Relaxed crystal structures

NaLuPd6O8 (Pm-3), relaxed in r2SCAN:
{"group": "Pm-3", "cell": {"a": 5.743}, "sites": [["Na", "1a", 0, 0, 0], ["Lu", "1b", 0.5, 0.5, 0.5], ["Pd", "6f", 0.2501, 0, 0.5], ["O", "8i", 0.2614, 0.2614, 0.2614]]}

LuPd2Sb (Fm-3m), relaxed in r2SCAN:
{"group": "Fm-3m", "cell": {"a": 6.695}, "sites": [["Lu", "4a", 0, 0, 0], ["Sb", "4b", 0.5, 0.5, 0.5], ["Pd", "8c", 0.25, 0.25, 0.25]]}

Lu2Pd6BH (Fm-3m), relaxed in r2SCAN:
{"group": "Fm-3m", "cell": {"a": 8.349}, "sites": [["B", "4a", 0, 0, 0], ["H", "4b", 0.5, 0.5, 0.5], ["Lu", "8c", 0.25, 0.25, 0.25], ["Pd", "24e", 0.2545, 0, 0]]}

Lu3MnPd8Sn4 (Pm-3m), relaxed in r2SCAN:
{"group": "Pm-3m", "cell": {"a": 6.604}, "sites": [["Mn", "1a", 0, 0, 0], ["Lu", "3c", 0, 0.5, 0.5], ["Sn", "1b", 0.5, 0.5, 0.5], ["Sn", "3d", 0.5, 0, 0], ["Pd", "8g", 0.2399, 0.2399, 0.2399]]}

LaLuCo4 (F-43m), relaxed in r2SCAN:
{"group": "F-43m", "cell": {"a": 7.206}, "sites": [["Lu", "4a", 0, 0, 0], ["La", "4c", 0.25, 0.25, 0.25], ["Co", "16e", 0.6256, 0.6256, 0.6256]]}

NaLuPd6B2 (Fm-3m), relaxed in r2SCAN:
{"group": "Fm-3m", "cell": {"a": 8.438}, "sites": [["Na", "4a", 0, 0, 0], ["Lu", "4b", 0.5, 0.5, 0.5], ["B", "8c", 0.25, 0.25, 0.25], ["Pd", "24d", 0, 0.25, 0.25]]}

Lu3MnPd4 (Im-3m), relaxed in r2SCAN:
{"group": "Im-3m", "cell": {"a": 6.691}, "sites": [["Mn", "2a", 0, 0, 0], ["Lu", "6b", 0, 0.5, 0.5], ["Pd", "8c", 0.25, 0.25, 0.25]]}

CeLuCo4 (F-43m), relaxed in r2SCAN:
{"group": "F-43m", "cell": {"a": 7.105}, "sites": [["Lu", "4a", 0, 0, 0], ["Ce", "4c", 0.25, 0.25, 0.25], ["Co", "16e", 0.6245, 0.6245, 0.6245]]}
